Relaxed structures: YHOS

Films of YHOS with (010) faces were cut to different thicknesses. Each has the bulk's composition, and bare surfaces. Indices refer to the conventional cell of the ordered crystal (P21/m). The in-plane lattice was held at the bulk's, and all atoms relaxed.

YHOS (P21/m), relaxed in HSE06:
{"group": "P2_1/m", "cell": {"a": 5.442, "b": 3.918, "c": 6.341, "beta": 113.66}, "sites": [["H", "2e", 0.3646, 0.25, 0.1063], ["O", "2e", 0.1805, 0.25, 0.0905], ["S", "2e", 0.3054, 0.25, 0.6291], ["Y", "2e", 0.1491, 0.75, 0.2847]]}

YHOS (P21/m), relaxed in r2SCAN+D3(BJ)-ATM:
{"group": "P2_1/m", "cell": {"a": 5.443, "b": 3.907, "c": 6.3, "beta": 113.63}, "sites": [["H", "2e", 0.3651, 0.25, 0.1035], ["O", "2e", 0.1815, 0.25, 0.0902], ["S", "2e", 0.3072, 0.25, 0.6334], ["Y", "2e", 0.1499, 0.75, 0.2856]]}

The (010) surface of YHOS (P21/m), 3.9 Å film, relaxed in HSE06:
8
Lattice="6.3436 0.0156 0 -2.1972 4.979 0 0 0 14.935" pbc="T T F"
H 3.303 4.59 5.415
O 3.754 4.822 6.227
S 0.753 3.391 6.406
Y 1.483 0.744 6.917
Y 2.663 4.25 8.018
S 3.393 1.604 8.529
O 0.393 0.173 8.708
H 0.843 0.404 9.52

The (010) surface of YHOS (P21/m), 3.9 Å film, relaxed in PBEsol:
8
Lattice="6.2921 -0.0001 0 -2.1916 4.9396 0 0 0 14.935" pbc="T T F"
H 3.154 4.489 5.478
O 3.691 4.756 6.242
S 0.759 3.365 6.392
Y 1.472 0.728 6.878
Y 2.629 4.211 8.057
S 3.342 1.574 8.543
O 0.409 0.184 8.693
H 0.946 0.451 9.457

The (010) surface of YHOS (P21/m), 3.9 Å film, relaxed in r2SCAN:
8
Lattice="6.3343 0.0118 0 -2.1969 4.9909 0 0 0 14.935" pbc="T T F"
H 3.277 4.585 5.42
O 3.737 4.826 6.226
S 0.737 3.392 6.411
Y 1.483 0.748 6.906
Y 2.654 4.255 8.029
S 3.401 1.61 8.524
O 0.401 0.176 8.709
H 0.861 0.418 9.515

The (010) surface of YHOS (P21/m), 3.9 Å film, relaxed in r2SCAN+D3(BJ)-ATM:
8
Lattice="6.3017 0.0084 0 -2.1883 4.9802 0 0 0 14.935" pbc="T T F"
H 3.237 4.56 5.432
O 3.707 4.81 6.228
S 0.73 3.383 6.404
Y 1.476 0.747 6.895
Y 2.637 4.242 8.04
S 3.384 1.605 8.531
O 0.406 0.178 8.707
H 0.877 0.429 9.503

The (010) surface of YHOS (P21/m), 5.8 Å film, relaxed in HSE06:
12
Lattice="6.3436 0.0156 0 -2.1972 4.979 0 0 0 16.87" pbc="T T F"
H 3.547 3.775 5.781
S 1.023 3.203 6.319
O 3.997 4.293 6.452
Y 1.611 0.541 6.59
O 0.397 0.732 8.435
S 3.456 1.302 8.435
H 0.071 1.646 8.435
Y 2.826 4.06 8.435
Y 1.611 0.541 10.28
O 3.997 4.293 10.418
S 1.023 3.203 10.551
H 3.547 3.775 11.089

The (010) surface of YHOS (P21/m), 5.8 Å film, relaxed in PBEsol:
12
Lattice="6.2921 -0.0001 0 -2.1916 4.9396 0 0 0 16.87" pbc="T T F"
H 3.403 3.738 5.814
S 1.029 3.163 6.339
O 3.956 4.235 6.448
Y 1.618 0.52 6.596
O 0.412 0.726 8.435
S 3.448 1.285 8.435
H 0.121 1.67 8.435
Y 2.813 4.024 8.435
Y 1.618 0.52 10.274
O 3.956 4.235 10.422
S 1.029 3.163 10.531
H 3.403 3.738 11.056

The (010) surface of YHOS (P21/m), 5.8 Å film, relaxed in r2SCAN:
12
Lattice="6.3343 0.0118 0 -2.1969 4.9909 0 0 0 16.87" pbc="T T F"
H 3.559 3.762 5.775
S 1 3.208 6.323
O 3.98 4.307 6.446
Y 1.615 0.548 6.586
O 0.396 0.732 8.435
S 3.468 1.318 8.435
H 0.058 1.645 8.435
Y 2.817 4.07 8.435
Y 1.615 0.548 10.284
O 3.98 4.307 10.424
S 1 3.208 10.547
H 3.559 3.762 11.095

The (010) surface of YHOS (P21/m), 5.8 Å film, relaxed in r2SCAN+D3(BJ)-ATM:
12
Lattice="6.3017 0.0084 0 -2.1883 4.9802 0 0 0 16.87" pbc="T T F"
H 3.52 3.759 5.772
S 0.99 3.197 6.327
O 3.954 4.298 6.44
Y 1.615 0.544 6.584
O 0.403 0.724 8.435
S 3.467 1.318 8.435
H 0.055 1.633 8.435
Y 2.807 4.054 8.435
Y 1.615 0.544 10.286
O 3.954 4.298 10.43
S 0.99 3.197 10.543
H 3.52 3.759 11.098

The (010) surface of YHOS (P21/m), 7.7 Å film, relaxed in HSE06:
16
Lattice="6.3436 0.0156 0 -2.1972 4.979 0 0 0 18.805" pbc="T T F"
H 3.495 4.071 5.641
S 0.864 3.428 6.314
O 3.869 4.582 6.36
Y 1.475 0.812 6.693
Y 2.672 4.274 8.255
O 0.225 0.921 8.542
S 3.343 1.539 8.454
H -0.098 1.833 8.502
H 4.245 3.162 10.303
O 3.921 4.074 10.263
S 0.804 3.456 10.351
Y 1.474 0.72 10.55
Y 2.671 4.183 12.112
O 0.278 0.413 12.445
S 3.282 1.566 12.491
H 0.651 0.924 13.164

The (010) surface of YHOS (P21/m), 7.7 Å film, relaxed in PBEsol:
16
Lattice="6.2921 -0.0001 0 -2.1916 4.9396 0 0 0 18.805" pbc="T T F"
H 3.329 4.031 5.683
S 0.841 3.396 6.342
O 3.8 4.532 6.373
Y 1.452 0.798 6.707
Y 2.63 4.244 8.28
S 3.311 1.529 8.467
H -0.078 1.868 8.51
O 0.212 0.926 8.554
H 4.178 3.071 10.295
S 0.789 3.41 10.338
O 3.888 4.013 10.251
Y 1.471 0.696 10.525
Y 2.649 4.142 12.098
O 0.3 0.408 12.432
S 3.26 1.543 12.463
H 0.771 0.908 13.122

The (010) surface of YHOS (P21/m), 7.7 Å film, relaxed in r2SCAN:
16
Lattice="6.3343 0.0118 0 -2.1969 4.9909 0 0 0 18.805" pbc="T T F"
H 3.497 4.049 5.64
S 0.839 3.425 6.319
O 3.85 4.585 6.355
Y 1.475 0.808 6.685
Y 2.663 4.276 8.258
S 3.351 1.546 8.445
O 0.223 0.919 8.539
H -0.113 1.829 8.484
H 4.25 3.174 10.321
O 3.915 4.084 10.266
S 0.786 3.457 10.36
Y 1.474 0.727 10.547
Y 2.662 4.195 12.12
O 0.288 0.418 12.45
S 3.298 1.578 12.486
H 0.64 0.954 13.165

The (010) surface of YHOS (P21/m), 7.7 Å film, relaxed in r2SCAN+D3(BJ)-ATM:
16
Lattice="6.3017 0.0084 0 -2.1883 4.9802 0 0 0 18.805" pbc="T T F"
H 3.455 4.037 5.643
S 0.821 3.413 6.326
O 3.816 4.573 6.353
Y 1.467 0.801 6.685
Y 2.645 4.26 8.265
S 3.34 1.543 8.448
O 0.218 0.917 8.539
H -0.123 1.824 8.479
H 4.236 3.165 10.326
O 3.895 4.072 10.266
S 0.774 3.445 10.357
Y 1.469 0.728 10.54
Y 2.646 4.187 12.12
O 0.297 0.416 12.452
S 3.293 1.576 12.479
H 0.659 0.952 13.162

The (010) surface of YHOS (P21/m), 9.7 Å film, relaxed in HSE06:
20
Lattice="6.3436 0.0156 0 -2.1972 4.979 0 0 0 20.74" pbc="T T F"
H 3.506 3.904 5.679
S 0.941 3.28 6.313
O 3.927 4.415 6.373
Y 1.537 0.647 6.624
Y 2.763 4.116 8.324
S 3.425 1.397 8.379
H -0.027 1.688 8.443
O 0.298 0.777 8.493
Y 1.601 0.58 10.37
H 4.35 3.033 10.37
S 0.947 3.334 10.37
O 4.053 3.951 10.37
O 0.298 0.777 12.247
H -0.027 1.688 12.297
S 3.425 1.397 12.361
Y 2.763 4.116 12.416
Y 1.537 0.647 14.116
S 0.941 3.28 14.427
O 3.927 4.415 14.367
H 3.506 3.904 15.061

The (010) surface of YHOS (P21/m), 9.7 Å film, relaxed in PBEsol:
20
Lattice="6.2921 -0.0001 0 -2.1916 4.9396 0 0 0 20.74" pbc="T T F"
H 3.35 3.865 5.741
S 0.939 3.246 6.355
O 3.877 4.359 6.397
Y 1.53 0.631 6.654
S 3.416 1.382 8.404
Y 2.743 4.08 8.358
O 0.303 0.779 8.518
H 0.011 1.72 8.47
Y 1.616 0.552 10.37
H 4.297 2.938 10.37
S 0.932 3.279 10.37
O 4.028 3.883 10.37
O 0.303 0.779 12.222
S 3.416 1.382 12.336
H 0.011 1.72 12.27
Y 2.743 4.08 12.382
Y 1.53 0.631 14.086
O 3.877 4.359 14.343
S 0.939 3.246 14.385
H 3.35 3.865 14.999

The (010) surface of YHOS (P21/m), 9.7 Å film, relaxed in r2SCAN:
20
Lattice="6.3343 0.0118 0 -2.1969 4.9909 0 0 0 20.74" pbc="T T F"
H 3.516 3.886 5.676
S 0.918 3.282 6.315
O 3.91 4.424 6.368
Y 1.54 0.649 6.618
Y 2.756 4.124 8.325
S 3.436 1.409 8.375
H -0.039 1.691 8.429
O 0.296 0.78 8.491
Y 1.601 0.59 10.37
H 4.357 3.045 10.37
S 0.929 3.34 10.37
O 4.045 3.961 10.37
O 0.296 0.78 12.249
H -0.039 1.691 12.311
S 3.436 1.409 12.365
Y 2.756 4.124 12.415
Y 1.54 0.649 14.122
S 0.918 3.282 14.425
O 3.91 4.424 14.372
H 3.516 3.886 15.064

The (010) surface of YHOS (P21/m), 9.7 Å film, relaxed in r2SCAN+D3(BJ)-ATM:
20
Lattice="6.3017 0.0084 0 -2.1883 4.9802 0 0 0 20.74" pbc="T T F"
H 3.477 3.878 5.683
S 0.905 3.272 6.326
O 3.882 4.414 6.369
Y 1.536 0.645 6.623
Y 2.742 4.11 8.334
S 3.43 1.408 8.381
H -0.045 1.687 8.428
O 0.297 0.779 8.495
Y 1.599 0.591 10.37
H 4.348 3.033 10.37
S 0.918 3.328 10.37
O 4.029 3.946 10.37
O 0.297 0.779 12.245
H -0.045 1.687 12.312
S 3.43 1.408 12.359
Y 2.742 4.11 12.406
Y 1.536 0.645 14.117
S 0.905 3.272 14.414
O 3.882 4.414 14.371
H 3.477 3.878 15.057
